Relaxed structures: GaAs0.5Sb0.5/In0.125Al0.875As on In0.21Ga0.79As(001)

Each layer is strained to the substrate's lattice, and an alloy is one quasirandom cell.

Bulk GaAs0.5Sb0.5, strained in its (001) plane (8 As, 16 Ga and 8 Sb atoms), relaxed in r2SCAN+rVV10:
32
Lattice="8.1204 0 0 0 8.1204 0 0 0 11.988" pbc="T T T"
Ga 8.018 3.954 0.747
Ga 8.113 0.088 0.852
Ga 4.182 4.064 0.858
Ga 4.057 0.007 0.961
As 1.992 0.04 2.304
As 6.12 0.026 2.3
Sb 2.005 4.039 2.29
As 6.136 4.027 2.303
Ga 6.101 2.02 3.746
Ga 6.182 6.091 3.652
Ga 1.92 6.2 3.746
Ga 2.03 1.938 3.841
As 4.094 1.984 5.189
As 8.095 2.001 5.192
Sb 4.081 6.115 5.203
As 8.08 6.128 5.188
Ga 8.114 4.063 6.532
Ga 8.031 0.007 6.64
Ga 4.057 3.939 6.635
Ga 4.166 0.103 6.746
Sb 2.005 0.035 8.203
As 6.133 0.048 8.182
Sb 1.992 4.017 8.191
Sb 6.12 4.032 8.188
Ga 6.093 6.207 9.621
Ga 6.189 1.931 9.741
Ga 2.038 6.083 9.74
Ga 1.913 2.027 9.86
Sb 4.088 2.001 11.293
As 8.073 1.987 11.299
Sb 4.104 6.129 11.289
Sb 8.086 6.114 11.277

Bulk In0.125Al0.875As, strained in its (001) plane (In0.125Al0.875As), relaxed in r2SCAN+rVV10:
{"group": "C2", "cell": {"a": 11.484, "b": 11.484, "c": 11.379, "beta": 90.0}, "sites": [["Al", "4c", 0.1232, 0.3749, 0.8729], ["Al", "4c", 0.1233, 0.3751, 0.377], ["Al", "4c", 0.1247, 0.623, 0.6225], ["Al", "4c", 0.1248, 0.1269, 0.1272], ["Al", "4c", 0.1251, 0.1269, 0.6232], ["Al", "4c", 0.1253, 0.623, 0.1271], ["Al", "4c", 0.1269, 0.8748, 0.3771], ["As", "2a", 0, 0.2501, 0], ["As", "2a", 0, 0.738, 0], ["As", "2b", 0, 0.2514, 0.5], ["As", "2b", 0, 0.75, 0.5], ["As", "4c", 0.0008, 0.4992, 0.2521], ["As", "4c", 0.006, 0.006, 0.2576], ["As", "4c", 0.2435, 0.2444, 0.2596], ["As", "4c", 0.244, 0.5062, 0.9924], ["As", "4c", 0.2494, 0.4993, 0.498], ["As", "4c", 0.2499, 0.25, 0.7499], ["In", "4c", 0.1271, 0.8755, 0.8729]]}

A superlattice of the two layers (20 Al, 38 As, 24 Ga, 4 In and 10 Sb atoms), relaxed in r2SCAN:
96
Lattice="8.1204 0 0 0 8.1204 0 0 0 35.0658" pbc="T T T"
Ga 0.014 0 0.823
Ga 4.125 4.085 0.849
Ga 8.072 4.055 0.766
Ga 4.049 8.098 0.868
As 6.11 0.006 2.236
As 6.125 4.044 2.252
Sb 2.009 4.076 2.349
As 2.011 8.117 2.281
Ga 6.16 6.092 3.63
Ga 6.104 2.016 3.688
Ga 2.026 1.918 3.809
Ga 1.938 6.219 3.796
As 4.1 1.975 5.16
As 8.087 1.994 5.164
Sb 4.097 6.116 5.232
As 8.061 6.134 5.179
Ga 8.104 4.06 6.519
Ga 8.028 0.01 6.632
Ga 4.059 3.919 6.634
Ga 4.173 0.113 6.751
Sb 2.002 0.035 8.202
As 6.14 0.057 8.183
Sb 1.985 4.011 8.19
Sb 6.119 4.032 8.195
Ga 6.097 6.22 9.624
Ga 6.188 1.929 9.748
Ga 2.038 6.081 9.749
Ga 1.9 2.022 9.869
Sb 4.086 1.987 11.294
As 8.061 1.978 11.314
Sb 4.11 6.149 11.3
Sb 8.083 6.12 11.299
Ga 8.003 3.946 12.747
Ga 4.202 4.061 12.82
Ga 8.109 0.094 12.883
Ga 4.057 0.017 12.991
Sb 2.026 4.024 14.231
As 1.989 0.059 14.344
As 6.119 4.021 14.311
As 6.12 0.035 14.353
Ga 6.172 6.075 15.684
Ga 1.928 6.157 15.698
Ga 6.08 2.041 15.808
Ga 2.05 1.991 15.864
As 8.113 2.115 17.207
As 0 6.006 17.158
Sb 4.043 6.103 17.201
As 4.075 2.018 17.295
Al 0.021 4.075 18.672
In 0.003 8.105 18.7
Al 4.053 0.069 18.782
Al 4.038 3.991 18.754
As 6.109 4.152 20.075
As 2.009 4.047 20.173
As 6.011 8.035 20.203
As 2.103 0.015 20.265
Al 2.024 2.048 21.643
In 6.101 2.064 21.645
Al 2.043 6.074 21.616
Al 6.078 6.064 21.622
As 0.001 6.086 23.028
As 4.059 6.074 23.046
As 0.1 2.033 23.149
As 3.964 2.041 23.131
Al 0.016 4.083 24.489
Al 4.046 4.075 24.478
Al 0.013 8.096 24.487
Al 4.047 8.102 24.477
As 2.044 4.073 25.885
As 6.078 4.062 25.864
As 2.033 8.107 25.905
As 6.088 8.117 25.884
Al 2.047 2.045 27.286
Al 6.075 2.043 27.287
Al 2.046 6.076 27.285
Al 6.073 6.076 27.287
As 0.012 5.992 28.63
As 4.057 2.031 28.733
As 0.004 2.127 28.651
As 4.045 6.087 28.708
Al 0.019 4.074 30.142
Al 4.046 4.076 30.138
In 0.036 8.108 30.143
Al 4.036 8.102 30.129
As 6.09 4.159 31.504
As 2.037 4.062 31.595
As 5.989 8.014 31.562
As 2.143 8.119 31.69
In 6.054 2.032 33.016
Al 2.061 2.051 33.049
Al 6.076 6.084 33.03
Al 2.051 6.069 33.057
As 8.112 6.1 34.432
As 0.079 2.015 34.479
As 4.076 6.082 34.477
As 3.975 2.039 34.573
